Relaxed structures: Fm-3m Ag(100) on Fd-3m Ge(100)

2 cells of Ag(100) on 1 of Ge(100), with [010] along [011]; the film is strained by −2.0% and −2.0% in the plane and +2.8% along its normal. The learned potential PET-MAD placed the film on the substrate, for up to three pairs of terminations. DFT then relaxed up to 6 Å on each side of the interface, with the rest of the substrate held and the rest of the film rigid, and the same atoms of each slab alone.

The strained slab of Fm-3m Ag(100) alone (Ag12), relaxed in r2SCAN+rVV10:
12
Lattice="4.0008 0 0 0 4.0008 0 0 0 24" pbc="T T F"
Ag 3.997 1.994 6.78
Ag 1.996 3.995 6.78
Ag 1.997 1.994 8.848
Ag 3.997 3.994 8.848
Ag 3.999 1.994 10.952
Ag 1.999 3.995 10.952
Ag 2 1.995 13.048
Ag 4 3.995 13.048
Ag 3.996 1.991 15.153
Ag 1.995 3.992 15.153
Ag 1.995 1.992 17.22
Ag 3.995 3.993 17.22
